Relaxed surfaces of LaAlBr6 (P-1)

Miller indices refer to the conventional cell with roughly a = 9.6 Å, b = 10.4 Å, c = 7.2 Å, alpha = 79.9°, beta = 109.6°, gamma = 75.2°. A slab's termination, or an adsorbate's site, needn't be the most stable one. Unless it was free, the lattice is the bulk crystal's, which may come from another functional.

A (100) slab (4 Al, 24 Br and 4 La atoms), relaxed in r2SCAN with the first 18 atoms held:
32
Lattice="7.185 0 0 -1.8272 10.2774 0 0 0 33.9389" pbc="T T F"
Br 2.68 9.069 12.711
Br 1.625 5.398 12.754
La 3.91 6.764 14.068
Br 5.184 3.95 14.192
Br -0.683 8.122 14.174
Br 2.347 1.514 15.094
Al 3.679 3.167 15.808
Br 3.292 8.869 16.295
Br 2.471 5.096 16.422
Br 5.813 6.326 17.516
Br 4.992 2.554 17.644
Al 4.605 8.256 18.131
Br -1.248 9.909 18.845
Br 3.101 7.473 19.747
Br 1.783 3.301 19.765
La 4.375 4.658 19.871
Br 5.604 2.354 21.228
Br -0.525 6.025 21.185
Br 1.154 0.813 7.11
Br 1.326 8.283 8.699
Al 2.431 0.307 8.882
Br 4.23 1.577 9.357
Br 1.056 0.144 10.84
Br 5.021 6.298 11.279
La 0.37 7.719 11.474
La 0.729 3.703 22.465
Br 3.263 5.125 22.659
Br 1.871 1.001 23.099
Br 4.055 9.846 24.582
Al 0.496 0.838 25.056
Br -0.227 3.14 25.24
Br 1.773 0.332 26.829

A (10-1) slab (6 Al, 36 Br and 6 La atoms), relaxed in r2SCAN:
48
Lattice="9.845 0 0 3.9164 9.6761 0 0 0 35.9513" pbc="T T F"
Br 7.744 0.337 7.972
Br 4.102 4.396 9.941
Br 10.602 6.926 9.994
Br 4.454 0.593 10.19
Br 0.688 1.47 10.542
La 7.933 0.02 10.658
Al 4.787 2.696 11.217
Br 7.286 6.78 11.617
Br 7.075 2.778 11.722
Br 3.855 7.766 11.978
Al 9.586 6.751 12.083
La 6.135 9.541 12.467
Br 10.091 8.777 13.178
Br 3.67 2.491 13.261
Br 10.19 4.964 13.296
Br 10.018 1.172 14.283
Br 6.724 8.381 15.09
Br 6.736 4.704 16.319
Br 3.291 7.199 16.286
Br 6.847 0.889 16.554
La 0.914 0.128 16.927
Br 3.271 1.879 17.156
Al 7.415 2.953 17.54
Br 9.729 2.926 17.879
Br 9.841 7.112 18.073
Al 12.155 7.085 18.411
Br 6.454 8.159 18.795
La 4.894 0.234 19.025
Br 12.723 9.15 19.397
Br 2.989 5.335 19.632
Br 6.434 2.839 19.665
Br 3.001 1.658 20.861
Br 9.552 8.866 21.668
Br 9.38 5.075 22.655
Br 6.055 7.547 22.69
Br 9.479 1.262 22.773
La 3.59 0.498 23.484
Al 9.984 3.288 23.868
Br 5.87 2.272 23.974
Br 12.495 7.261 24.229
Br 2.439 3.259 24.334
Al 4.938 7.343 24.735
La 7.721 0.343 25.293
Br 9.037 8.569 25.41
Br 5.271 9.446 25.761
Br 8.968 3.112 25.957
Br 5.623 5.642 26.01
Br 7.909 0.025 27.979

A (021) slab (6 Al, 36 Br and 6 La atoms), relaxed in r2SCAN:
48
Lattice="9.5583 0 0 -2.0791 14.3877 0 0 0 31.4595" pbc="T T F"
Br 4.775 0.716 8.239
Br 3.369 4.242 8.587
Br 6.187 14.291 9.107
Br 3.547 11.496 9.333
Al 3.973 13.679 9.56
La 3.577 2.399 10.568
Br 6.697 3.391 10.678
Br -0.087 14.303 10.678
Br 0.881 3.356 11.454
Br 5.725 0.025 11.8
La 9.011 0.856 11.959
Br 6.793 12.338 12.489
Br 0.432 10.529 12.701
Al 6.39 4.054 12.921
Br 4.131 3.587 13.347
Br 6.91 6.196 13.293
Br 1.446 6.898 13.376
Br 3.983 9.758 13.571
Al 1.781 9.046 13.909
Br 7.61 2.527 14.2
Br 1.155 0.644 14.388
La -1.065 12.124 14.913
Br 2.1 12.974 15.269
Br 7.201 9.533 15.364
Br 5.849 12.941 16.096
Br 1.392 9.499 16.191
La 4.557 10.35 16.546
Br 4.417 7.442 17.071
Br 7.52 5.559 17.26
Al 1.712 13.428 17.55
Br -0.491 12.715 17.889
Br 4.126 1.187 18.083
Br 1.44 4.499 18.113
Br 8.22 1.89 18.166
Al 8.74 4.031 18.539
Br 3.06 11.944 18.758
Br 6.258 10.135 18.971
La 6.119 7.23 19.501
Br -0.154 8.061 19.66
Br 4.69 4.73 20.005
Br 8.433 4.695 20.781
Br 3.58 8.17 20.782
La 1.994 5.686 20.891
Al -0.481 8.795 21.899
Br -0.055 10.977 22.127
Br 6.864 8.183 22.352
Br 2.203 3.844 22.873
Br 0.796 7.37 23.221

A (011) slab (6 Al, 36 Br and 6 La atoms), relaxed in r2SCAN:
48
Lattice="9.5583 0 0 5.0698 10.4225 0 0 0 33.7272" pbc="T T F"
Br 3.556 7.148 7.1
Br 4.871 3.859 8.569
Br 6.879 7.43 9.35
Br 8.399 3.692 9.638
La 3.732 6.522 9.734
Br 10.609 7.821 10.035
Br 1.994 0.746 10.193
Al 6.213 3.334 10.391
Al 6.556 9.131 10.954
Br 11.681 4.457 11.079
Br 5.882 1.323 11.316
Br 13.858 8.929 11.554
La 9.137 5.9 11.678
Br 5.85 5.084 11.965
Br 7.776 8.464 12.83
Br 8.926 3.575 13.506
Br 10.794 6.831 13.967
Br 2.518 2.065 14.473
Br 6.044 1.789 15.64
Br 4.253 5.431 15.691
La 10.608 4.49 15.767
Al 3.837 1.323 16.254
Br 7.967 5.806 16.391
Br 8.559 9.603 16.8
Br 13.719 9.058 16.927
Br 9.242 2.432 17.336
Al 3.814 6.915 17.474
Br 3.398 2.807 18.037
La 6.601 3.748 17.96
Br 11.165 6.449 18.087
Br 5.133 6.172 19.254
Br 6.415 1.407 19.761
Br 8.283 4.662 20.221
Br 14.503 10.196 20.897
Br 1.8 3.154 21.762
La 8.072 2.338 22.049
Br 8.421 9.731 22.173
Br 11.327 6.915 22.411
Br 5.528 3.781 22.648
Al 6.165 9.53 22.773
Al 10.996 4.904 23.336
Br 5.656 7.492 23.534
Br 6.6 0.417 23.693
La 3.919 1.715 23.993
Br 8.81 4.546 24.089
Br 0.771 0.808 24.378
Br 2.78 4.379 25.158
Br 4.095 1.09 26.627

A (-131) slab (8 Al, 48 Br and 8 La atoms), relaxed in r2SCAN:
64
Lattice="9.845 0 0 5.0484 21.721 0 0 0 31.2919" pbc="T T F"
Br 0.375 0.536 7.763
Br 10.403 4.362 8.274
Br 7.187 2.597 8.801
Al 9.512 2.309 8.932
Br 3.755 2.985 9.683
Br 11.433 7.444 10.329
Br 7.611 16.694 11.01
La 1.865 4.844 11.064
Br 10.039 2.143 11.222
Br 8.188 20.49 11.178
Br 8.181 5.466 11.367
La 5.956 3.14 11.611
Br 4.749 19.12 11.779
Br 6.621 0.289 11.898
Al 7.023 18.622 11.976
Br 4.464 5.584 12.299
Br 11.187 18.539 13.265
Br 3.794 2.105 13.45
Br 11.401 10.271 13.599
Al 8.486 5.415 13.714
Br 11.499 14.116 13.877
La 9.646 21.006 13.864
Br 10.775 5.006 14.001
Br 0.451 0.088 14.333
Br 7.517 18.653 14.297
Br 7.369 3.467 14.361
Br 4.608 16.284 14.368
Br 8.338 12.286 14.618
Br 7.771 7.269 14.742
Al 10.672 12.079 14.697
La 13.67 19.098 14.781
Br 4.911 12.614 15.572
Br 11.886 21.312 15.72
La 12.973 14.827 16.511
Al 1.077 0.125 16.595
Br 3.978 4.936 16.55
Br 8.459 21.64 16.674
Br 4.38 8.738 16.931
Br 12.19 17.642 16.924
Br 11.299 12.117 16.959
Br 9.28 15.272 16.995
Br 10.819 7.198 17.291
La 7.151 12.92 17.428
Br 5.299 19.809 17.415
Al 3.263 6.789 17.578
Br 10.193 1.934 17.693
Br 7.955 10.1 17.842
Br 5.611 15.387 18.027
Br 7.285 6.621 18.993
Al 9.775 15.304 19.316
Br 5.128 11.916 19.394
Br 12.048 14.805 19.513
La 5.793 9.065 19.681
Br 3.568 6.739 19.925
Br 11.555 10.062 20.07
Br 8.61 13.436 20.114
La 9.884 7.361 20.228
Br 9.187 17.232 20.282
Br 10.161 4.76 20.963
Br 7.994 9.22 21.609
Al 12.082 9.896 22.36
Br 4.562 9.607 22.491
Br 11.191 7.843 23.018
Br 11.374 11.669 23.529

A (-131) slab (12 Al, 72 Br and 12 La atoms), relaxed in r2SCAN:
96
Lattice="9.845 0 0 5.0484 21.721 0 0 0 37.1448" pbc="T T F"
Br 0.352 0.748 7.766
Br 10.483 4.552 8.381
Br 7.217 2.882 8.826
Al 9.527 2.509 8.976
Br 3.777 3.071 9.81
Br 11.531 7.569 10.523
Br 7.795 16.73 10.577
Br 8.239 20.521 11.005
La 1.907 4.947 11.195
Br 10.029 2.259 11.268
Br 8.242 5.575 11.522
Br 4.879 18.979 11.59
Br 6.625 0.325 11.66
La 6.026 3.196 11.688
Al 7.175 18.555 11.71
Br 4.507 5.594 12.482
Br 11.341 18.52 12.94
Br 3.948 2.044 13.559
Br 11.055 10.431 13.648
La 9.753 20.913 13.669
Al 8.554 5.43 13.862
Br 11.291 14.267 13.871
Br 7.725 18.433 14.005
Br 10.848 5.036 14.14
Br 5.807 21.615 14.229
Br 7.464 3.439 14.43
Br 4.633 16.18 14.368
Br 8.044 12.583 14.565
La 13.763 19.013 14.563
Al 10.361 12.277 14.702
Br 7.82 7.231 14.962
Br 12.093 21.328 15.403
Br 4.621 12.592 15.697
La 12.772 14.91 16.501
Al 6.4 21.5 16.502
Br 12.018 17.745 16.646
Br 8.717 21.18 16.598
Br 3.954 4.739 16.859
Br 4.351 8.556 17.041
Br 10.939 12.321 16.985
Br 8.944 15.495 16.979
Br 5.449 19.483 17.216
La 6.936 13.029 17.444
Br 0.696 1.58 17.662
Br 10.846 7.038 17.682
Br 7.735 10.214 17.653
Al 3.296 6.634 17.861
Br 5.334 15.447 18.106
Br 7.427 6.71 19.039
Al 9.465 15.523 19.283
Br 5.026 11.943 19.492
Br 11.761 15.119 19.463
Br 12.065 20.577 19.483
La 5.825 9.128 19.701
Br 7.312 2.674 19.929
Br 8.41 13.601 20.104
Br 3.817 6.662 20.166
Br 11.667 9.837 20.159
Br 8.807 17.418 20.286
Br 4.044 0.978 20.546
Br 10.588 4.412 20.499
Al 6.361 0.657 20.643
La 9.834 7.247 20.644
Br 8.14 9.565 21.448
Br 0.668 0.829 21.742
Br 4.941 14.926 22.183
Al 2.4 9.88 22.443
La 8.843 3.144 22.582
Br 4.717 9.574 22.58
Br 5.297 18.718 22.715
Br 8.128 5.978 22.776
Br 6.954 0.542 22.916
Br 11.758 17.121 23.004
Br 5.036 3.724 23.14
Br 11.315 7.89 23.274
Al 4.207 16.727 23.283
La 3.008 1.244 23.476
Br 11.551 11.726 23.497
Br 8.813 20.113 23.586
Br 1.42 3.637 24.205
Br 8.254 16.563 24.662
Al 5.586 3.602 25.435
Br 1.088 0.112 25.485
La 6.735 18.961 25.457
Br 7.883 3.178 25.555
Br 4.519 16.582 25.623
La 10.854 17.21 25.95
Br 12.577 19.898 25.877
Br 4.522 1.636 26.14
Br 4.966 5.427 26.568
Br 11.075 14.588 26.622
Br 8.984 19.086 27.335
Al 13.079 19.649 28.169
Br 5.544 19.275 28.319
Br 12.123 17.605 28.764
Br 12.409 21.409 29.379

A (-211) slab (6 Al, 36 Br and 6 La atoms), relaxed in r2SCAN:
48
Lattice="11.5902 0 0 2.4618 14.1306 0 0 0 27.6643" pbc="T T F"
Br 3.578 10.322 8.022
Br 2.25 3.531 8.592
Br 9.97 4.051 8.73
Br 10.164 0.187 9.142
Br 4.646 6.922 9.321
Br 7.111 9.916 9.349
Al 5.008 9.126 9.557
La 0.472 2.269 10.2
La 2.441 11.988 10.241
Br 4.614 13.936 10.191
Br 6.478 3.416 10.285
Al 8.559 4.177 10.589
Br 11.554 10.55 10.883
Br 8.618 6.437 11.248
Br 4.104 9.879 11.633
Br 12.325 5.651 11.709
Br 9.715 2.895 12.203
Br 9.321 13.244 12.372
Br 1.979 2.321 12.895
Br 13.526 12.988 12.959
Al 1.956 4.598 13.433
Br 8.917 9.4 13.49
Br 4.008 5.444 13.695
La 11.23 11.262 13.78
La 10.231 6.803 13.884
Br 5.863 12.62 13.969
Br 12.544 8.665 14.174
Al 7.915 13.467 14.231
Br 7.935 5.077 14.705
Br 5.43 1.613 14.77
Br 12.14 4.821 15.293
Br 9.284 1.04 15.461
Br 5.767 8.186 16.031
Br 9.136 12.414 15.956
Br 12.843 11.628 16.416
Br 9.907 7.515 16.782
Al 12.902 13.888 17.075
Br 0.931 0.518 17.379
La 7.43 6.077 17.424
La 6.937 1.665 17.464
Br 5.256 4.129 17.474
Al 4.863 8.939 18.107
Br 2.76 8.148 18.315
Br 5.225 11.143 18.343
Br 8.835 3.747 18.522
Br 11.491 14.014 18.934
Br 5.159 0.403 19.073
Br 6.293 7.743 19.643

A (-121) slab (6 Al, 36 Br and 6 La atoms), relaxed in r2SCAN:
48
Lattice="9.845 0 0 -1.8923 16.1048 0 0 0 29.8108" pbc="T T F"
Br 0.591 5.442 7.907
Br 0.357 1.588 8.025
Br 7.193 3.84 8.671
Al -0.336 3.536 8.883
Br 1.64 8.818 9.446
Br 3.747 4.264 9.573
La 1.872 6.364 10.587
Br 8.185 7.031 10.782
Br 0.169 3.738 11.18
La 5.99 4.714 11.405
Br 4.465 7.217 11.75
Br 1.442 16.103 11.791
Br 6.661 1.912 11.981
Br 1.221 12.315 12.461
Br 8.028 14.593 12.837
Al 0.502 14.353 13.04
Al 8.494 7.348 13.106
Br 3.926 3.901 13.449
Br 0.945 7.023 13.452
Br 7.75 9.324 13.842
Br 4.596 14.827 13.977
Br 7.413 5.502 14.051
La 4.822 1.19 14.225
Br 0.848 1.859 14.55
Br 1.056 14.928 15.261
La 6.927 15.597 15.586
Br 7.153 1.961 15.834
Br 4.336 11.285 15.76
Br 3.999 7.463 15.969
Br 0.959 9.765 16.359
Br 7.823 12.887 16.362
Al 3.255 9.44 16.705
Al 1.402 2.435 16.771
Br 3.721 2.194 16.974
Br 0.683 4.472 17.35
Br 5.088 14.876 17.829
Br 0.462 0.684 18.02
Br 7.284 9.57 18.061
La 5.759 12.073 18.406
Br 1.735 13.049 18.631
Br 3.564 9.756 19.028
La 0.032 10.424 19.224
Br 8.002 12.523 20.238
Br 0.264 7.97 20.364
Al 2.24 13.252 20.928
Br 4.556 12.948 21.14
Br 1.547 15.199 21.786
Br 1.313 11.345 21.904

A (101) slab (6 Al, 36 Br and 6 La atoms), relaxed in r2SCAN with the first 22 atoms held:
48
Lattice="10.4386 0 0 -1.1783 13.6988 0 0 0 30.1811" pbc="T T F"
Br -0.153 4.46 12.196
Br 1.144 8.153 12.404
Br 4.23 10.442 12.399
Br 5.065 0.38 13.4
Br 0.8 11.789 13.406
Br 6.362 4.072 13.608
Br 8.181 9.019 14.257
Al 0.68 4.256 14.372
Br 2.791 5.305 14.417
Br 1.188 1.985 14.641
La 3.285 11.584 14.971
La 4.182 2.506 15.21
Br 6.279 12.106 15.54
Br 4.675 8.785 15.764
Al 6.786 9.835 15.809
Br 9.724 5.072 15.924
Br 1.104 10.018 16.573
Br 3.58 0.012 16.781
Br 6.666 2.301 16.775
Br 3.236 3.649 17.782
Br 6.323 5.938 17.777
Br 7.62 9.63 17.985
Br -0.539 13.651 6.779
Br 0.943 4.946 8.525
Al -0.159 13.3 8.958
Br 2.655 8.46 9.057
Br 2.208 13.096 9.346
Br -0.891 11.09 9.562
Br 7.107 3.157 9.988
Br 0.185 1.04 10.483
La 2.166 5.968 10.704
Br 5.218 6.377 10.886
La 1.754 10.551 10.878
Br 3.493 3.171 11.289
Al 5.648 4.118 11.378
Al 1.818 9.972 18.803
Br 3.973 10.919 18.892
La 5.713 3.539 19.303
Br 2.248 7.714 19.295
La 5.3 8.122 19.477
Br 7.281 13.051 19.698
Br 0.36 10.933 20.193
Br 8.357 3 20.619
Br 5.259 0.995 20.835
Br 4.812 5.63 21.124
Al 7.626 0.791 21.223
Br 6.524 9.144 21.656
Br 8.006 0.439 23.402

A (30-1) slab (8 Al, 48 Br and 8 La atoms), relaxed in r2SCAN with the first 32 atoms held:
64
Lattice="10.4386 0 0 4.2296 19.4741 0 0 0 31.9999" pbc="T T F"
Al 6.167 2.051 13.807
Br 5.601 17.728 13.828
Br 4.773 0.299 13.861
Br 1.411 2.818 13.977
La 6.257 11.04 13.976
Br 7.202 13.853 14.076
Br 8.905 5.184 14.19
Br 9.251 10.3 14.195
Br 8.279 1.552 14.731
Br 12.162 15.91 14.726
Br 3.772 12.357 14.846
Br 5.334 3.918 14.944
La 4.718 15.17 14.946
Al 11.016 4.685 15.114
Br 1.972 6.437 15.061
Br 5.374 8.482 15.094
Br 6.859 11.359 16.906
Br 10.26 13.404 16.939
Al 11.655 15.156 16.886
La 7.514 4.671 17.054
Br 6.898 15.923 17.055
Br 8.46 7.484 17.154
Br 10.509 3.931 17.273
Br 14.392 18.289 17.269
Br 2.981 9.541 17.805
Br 3.327 14.657 17.81
Br 5.03 5.988 17.924
La 5.975 8.801 18.024
Br 10.821 17.023 18.023
Br 3.23 0.068 18.139
Br 6.631 2.113 18.172
Al 6.065 17.79 18.193
Br 8.486 16.52 6.789
Br 4.938 16.586 8.122
Al 7.15 15.642 8.365
Br 6.945 13.408 8.536
Br 9.942 4.186 10.165
Br 7.748 16.537 10.507
Br 1.618 0.787 10.81
Br 10.531 11.884 11.009
La 4.929 17.472 10.969
Br 7.069 10.347 11.216
Br 10.06 8.036 11.256
Br 12.814 18.896 11.292
Br 6.657 2.795 11.65
Al 9.413 10.112 11.831
La 9.675 2.152 11.922
Br 4.023 14.901 12.014
Br 8.209 4.94 19.986
La 12.996 17.689 20.078
Al 2.819 9.729 20.168
Br 5.575 17.046 20.35
Br 9.857 0.945 20.708
Br 12.611 11.805 20.744
Br 5.163 9.494 20.784
La 7.303 2.369 21.031
Br 12.14 7.957 20.991
Br 10.614 19.054 21.19
Br 4.485 3.304 21.493
Br 12.729 15.655 21.835
Br 5.288 6.433 23.463
Al 5.083 4.199 23.635
Br 7.294 3.255 23.878
Br 3.747 3.321 25.211

A (30-1) slab (12 Al, 72 Br and 12 La atoms), relaxed in r2SCAN with the first 32 atoms held:
96
Lattice="10.4386 0 0 4.2296 19.4741 0 0 0 38.1568" pbc="T T F"
Br 6.859 11.359 16.906
Br 10.26 13.404 16.939
Al 11.655 15.156 16.886
La 7.514 4.671 17.054
Br 6.898 15.923 17.055
Br 8.46 7.484 17.154
Br 10.509 3.931 17.273
Br 14.392 18.289 17.269
Br 2.981 9.541 17.805
Br 3.327 14.657 17.81
Br 5.03 5.988 17.924
La 5.975 8.801 18.024
Br 10.821 17.023 18.023
Br 3.23 0.068 18.139
Br 6.631 2.113 18.172
Al 6.065 17.79 18.193
Br 8.116 4.99 19.985
Br 11.518 7.035 20.018
Al 2.474 8.787 19.964
Br 8.156 9.554 20.134
La 13.002 17.776 20.132
Br 9.718 1.115 20.232
Br 5.211 11.92 20.347
Br 5.557 17.036 20.352
Br 4.239 3.172 20.883
Br 4.585 8.288 20.888
Br 10.517 19.093 21.003
La 7.233 2.432 21.103
Br 12.079 10.654 21.101
Br 8.717 13.173 21.217
Al 7.322 11.421 21.271
Br 12.118 15.218 21.251
Br 8.832 16.589 7.012
Br 5.236 16.879 8.188
Al 7.374 15.81 8.531
Br 7.022 13.597 8.718
Br 9.877 4.223 10.147
Br 7.934 16.693 10.693
Br 10.363 11.844 10.817
Br 1.744 1.011 10.916
Br 9.787 8.007 11.078
La 5.123 17.691 11.055
Br 6.863 10.407 11.206
Br 12.963 19.035 11.291
Br 6.672 2.747 11.692
Al 9.219 10.102 11.661
La 9.733 2.289 12.025
Br 4.041 15.135 11.975
Al 6.191 1.985 13.838
Br 7.165 13.921 13.942
Br 4.787 0.242 13.954
Br 1.573 2.977 13.994
Br 9.191 10.278 14.047
La 6.295 11.097 14.048
Br 5.617 17.897 13.965
Br 8.962 5.115 14.12
Br 3.73 12.414 14.635
Br 12.142 15.925 14.729
Br 8.296 1.478 14.784
La 4.706 15.227 14.884
Br 5.366 3.874 14.966
Br 5.344 8.526 15.064
Al 11.054 4.766 15.155
Br 1.909 6.588 15.202
Br 2.4 0.515 22.955
Al 3.693 2.337 23.002
Br 13.633 18.051 23.093
Br 9.381 3.229 23.191
La 3.833 11.35 23.273
Br 6.451 5.624 23.373
Br 6.836 10.652 23.428
Br 4.809 14.163 23.522
Br 5.786 1.988 24.036
La 12.682 15.48 24.109
Br 9.786 16.299 24.11
Br 2.736 4.126 24.163
Br 9.96 6.861 24.203
Br 2.922 8.68 24.192
Br 11.812 12.656 24.215
Al 8.556 5.118 24.319
La 5.014 4.813 26.132
Br 4.498 11.442 26.182
Br 8.076 4.356 26.465
Al 9.758 16.475 26.496
Br 6.014 7.542 26.866
Br 12.115 16.17 26.95
La 3.415 8.886 27.102
Br 9.19 18.57 27.079
Br 2.565 6.092 27.241
Br 8.614 14.733 27.339
Br 11.043 9.884 27.464
Br 4.87 2.879 28.01
Br 11.955 12.98 29.439
Al 11.603 10.767 29.626
Br 3.302 9.698 29.969
Br 10.146 9.988 31.145

A (-221) slab (8 Al, 48 Br and 8 La atoms), relaxed in r2SCAN with the first 26 atoms held:
64
Lattice="14.3434 0 0 6.7617 14.334 0 0 0 28.5633" pbc="T T F"
Br 3.612 5.903 12.05
Al 14.078 4.05 12.298
Br 13.898 9.978 12.449
Br 9.709 11.776 12.729
Br 11.841 3.576 12.791
La 5.86 7.668 12.753
La 15.69 7.684 12.766
Br 7.652 5.374 13.07
Al 7.472 11.302 13.221
Br 17.938 9.449 13.469
Br 5.277 2.572 13.908
Br 6.365 13.067 14.043
Br 15.065 4.898 14.265
Br 12.078 7.125 14.298
Br 13.196 13.29 14.52
Br 7.522 9.451 14.656
Br 9.204 2.574 15.094
Al 5.327 0.721 15.342
Br 5.147 6.649 15.493
Br 3.09 0.247 15.835
La 11.453 4.339 15.797
La 6.939 4.355 15.81
Br 15.302 8.447 15.773
Br 13.245 2.045 16.114
Al 13.065 7.973 16.265
Br 9.188 6.121 16.513
Br 8.605 9.116 7.809
Br 16.049 12.662 7.761
Br 9.672 5.477 8.48
Br 12.423 9.53 8.526
Br 8.748 12.902 8.5
Br 19.372 13.758 9.213
Al 8.621 7.286 9.264
Br 9.486 1.707 9.466
Al 17.151 13.979 9.468
Br 6.366 6.884 9.774
La 10.105 10.956 9.801
La 14.603 11.033 9.81
Br 16.36 8.704 9.977
Br 12.349 12.844 10.286
Br 14.019 5.917 10.876
Br 9.651 8.139 11.213
Br 6.584 10.432 11.222
Br 16.435 12.81 11.421
Br 15.189 2.299 11.466
Br 11.954 9.724 17.097
Br 17.47 13.547 17.143
Br 6.215 1.591 17.342
Br 3.148 3.884 17.35
Br 13.124 6.106 17.688
Br 7.212 13.513 18.278
Br 10.783 3.319 18.587
La 12.54 0.99 18.753
La 2.695 1.067 18.762
Br 6.434 5.139 18.789
Br 17.657 10.316 19.097
Al 16.754 12.378 19.095
Al 4.178 4.737 19.3
Br 14.532 12.599 19.35
Br 14.72 2.493 20.038
Br 3.127 6.546 20.084
Br 10.813 13.455 20.063
Br 4.195 2.908 20.754
Br 17.855 13.695 20.802

A (2-10) slab (6 Al, 36 Br and 6 La atoms), relaxed in r2SCAN with the first 22 atoms held:
48
Lattice="7.185 0 0 -0.449 25.0745 0 0 0 28.6699" pbc="T T F"
La -0.07 8.78 11.96
Al 6.885 4.806 12.382
Br 2.522 10.022 12.519
Br 6.366 18.996 12.677
Al 2.004 24.212 12.814
La 1.773 20.238 13.237
Br 5.676 6.414 13.612
Br 3.003 17.61 13.735
Br 1.013 3.608 13.903
Br 3.785 0.452 14.045
Br 0.499 22.929 14.071
Br 3.726 13.164 14.625
Br 6.562 15.761 14.599
Br 6.497 10.008 14.767
Br 4.058 21.08 14.935
Br 1.834 7.202 15.058
La 5.288 18.452 15.433
Al 5.057 14.478 15.855
Br 0.695 19.694 15.992
Br 4.988 3.594 16.151
Al 0.626 8.81 16.288
La 0.395 4.836 16.71
Br 2.505 15.07 6.715
Br 4.499 11.899 7.334
Al 3.822 14.043 8.217
Br 5.66 15.11 8.969
Br 1.096 9.257 9.163
La 3.605 10.532 9.85
Br 4.92 7.925 10.123
Br 2.51 13.329 10.084
Br 5.549 3.517 11.14
Br 1.287 0.252 11.227
Br 1.222 6.102 11.152
Br 5.966 11.417 11.384
Br 3.087 22.389 11.599
Br 3.974 16.302 17.071
Br 1.544 2.199 17.286
Br 6.224 13.364 17.443
Br 6.289 7.514 17.518
Br 1.961 10.099 17.53
Br 2.591 5.692 18.546
Br 5 0.287 18.586
La 3.905 3.084 18.82
Br 6.414 4.359 19.507
Br 1.402 23.58 19.701
Al 3.239 24.648 20.453
Br 3.011 1.717 21.336
Br 4.556 23.621 21.955

A (01-1) slab (10 Al, 60 Br and 10 La atoms), relaxed in r2SCAN with the first 32 atoms held:
80
Lattice="9.5583 0 0 0.2509 13.6668 0 0 0 43.8379" pbc="T T F"
Br 8.339 0.257 17.401
La 3.995 8.066 18.009
Br 9.404 4.262 18.096
Br 5.52 10.583 18.108
Br 3.416 5.12 18.748
Br 6.686 6.99 18.819
Br 0.894 7.818 18.855
Al 1.229 5.564 19.462
Al 8.25 13.565 19.586
Br 8.585 11.311 20.192
Br 2.793 12.138 20.228
Br 5.812 0.341 20.3
Br 3.959 8.546 20.939
Br 9.382 1.2 20.951
La 5.484 11.062 21.038
Br 0.889 5.205 21.646
Br 5.929 5.039 22.192
La 1.586 12.848 22.799
Br 2.86 1.698 22.899
Br 6.995 9.044 22.886
Br 1.006 9.902 23.538
Br 4.276 11.772 23.61
Br 8.042 12.6 23.646
Al 8.378 10.346 24.252
Al 5.589 4.68 24.376
Br 5.925 2.426 24.983
Br 0.133 3.253 25.019
Br 3.403 5.123 25.09
Br 6.972 5.982 25.742
Br 1.549 13.328 25.729
La 2.823 2.178 25.829
Br 8.038 9.987 26.437
Br 4.699 4.511 7.857
Br 1.109 13.55 9.836
Al 3.969 4.181 9.938
Br 1.673 4.564 10.216
Br 4.246 1.96 10.701
Br 7.951 2.811 10.674
Br 5.029 5.508 11.543
La 1.082 1.901 11.632
Br 1.533 9.214 12.651
La 6.482 3.276 13.162
Br 2.5 13.23 13.349
Br 8.13 5.74 13.365
Br 3.203 3.118 14.029
Br 5.757 0.429 14.143
Br 9.041 2.05 14.107
Al 3.544 0.88 14.76
Al 1.163 8.843 14.826
Br 5.269 7.447 15.427
Br 1.535 6.6 15.455
Br 8.514 9.25 15.498
Br 6.324 3.84 16.083
Br 2.494 10.156 16.228
La 7.927 6.31 16.254
Br 3.146 0.639 16.949
Br 3.673 9.604 26.889
Br 4.324 0.088 27.61
La 8.45 3.933 27.584
Br 0.494 6.404 27.755
Br 7.862 0.994 28.34
Br 1.55 2.797 28.411
Br 5.284 3.644 28.383
Al 5.655 1.401 29.012
Al 3.275 9.364 29.078
Br 7.335 8.194 29.731
Br 1.062 9.815 29.695
Br 3.616 7.126 29.809
Br 8.247 4.504 30.473
Br 4.569 10.681 30.489
La 0.336 6.968 30.676
Br 5.285 1.03 31.187
La 5.736 8.343 32.206
Br 1.789 4.736 32.295
Br 2.572 8.284 33.137
Br 8.425 7.432 33.164
Br 5.146 5.679 33.622
Al 2.849 6.063 33.899
Br 5.96 10.361 34.002
Br 2.119 5.732 35.981

A (012) slab (8 Al, 48 Br and 8 La atoms), relaxed in r2SCAN with the first 40 atoms held:
64
Lattice="9.5583 0 0 -1.8282 19.3704 0 0 0 32.1532" pbc="T T F"
La -0.493 9.283 12.26
Br 7.554 12.007 12.518
Br 5.959 4.666 12.575
Br 5.963 8.488 12.643
Br 1.436 0.327 12.751
Br 1.441 4.149 12.818
Br 7.576 16.179 12.875
La 6.065 18.903 13.134
Br 5.203 0.855 13.389
Br 1.588 16.271 13.949
Al 1.101 2.288 14.016
Br 1.031 10.896 14.193
Br -0.53 7.43 14.58
Br 8.472 2.056 14.824
Al -0.599 16.038 14.757
Br 4.857 17.471 15.385
La 2.167 18.794 15.64
Br 2.484 2.148 15.898
Br -0.939 14.177 15.955
Br -0.935 17.999 16.022
Br 4.097 9.838 16.131
Br 4.101 13.661 16.198
Br 2.507 6.32 16.255
La 0.995 9.044 16.514
Br 7.863 10.366 16.769
Br 6.076 6.411 17.329
Al 3.761 11.799 17.396
Br 5.52 1.037 17.573
Br 2.131 16.942 17.96
Al 3.889 6.179 18.137
Br 1.574 11.567 18.204
Br -0.212 7.612 18.765
La 6.656 8.935 19.02
Br 3.549 4.318 19.335
Br 5.144 11.659 19.278
Br 3.554 8.14 19.402
Br 6.757 19.349 19.511
Br 8.59 3.801 19.578
Br 5.167 15.831 19.635
La 3.655 18.555 19.894
Br 3.129 9.247 7.307
Br 6.526 10.308 9.312
Br 6.833 14.141 9.437
Br 4.871 6.69 9.513
La 3.533 9.465 9.978
Br 0.799 10.695 10.054
Br 5.604 18.57 10.485
Br 8.456 6.773 10.554
Al 6.302 12.286 10.563
Br 4.053 12.224 11.244
Al 6.273 6.517 11.36
Br 2.157 7.869 12.025
Br 2.833 0.598 20.129
Al 8.275 1.951 20.794
Br -0.891 15.614 20.909
Br 6.093 1.694 21.599
Al 6.418 15.551 21.59
Br 7.116 9.268 21.669
Br 2.363 17.143 22.099
La -0.371 18.373 22.175
Br 0.119 1.777 22.64
Br 5.888 13.696 22.717
Br 6.195 17.529 22.841
Br 0.033 18.59 24.846
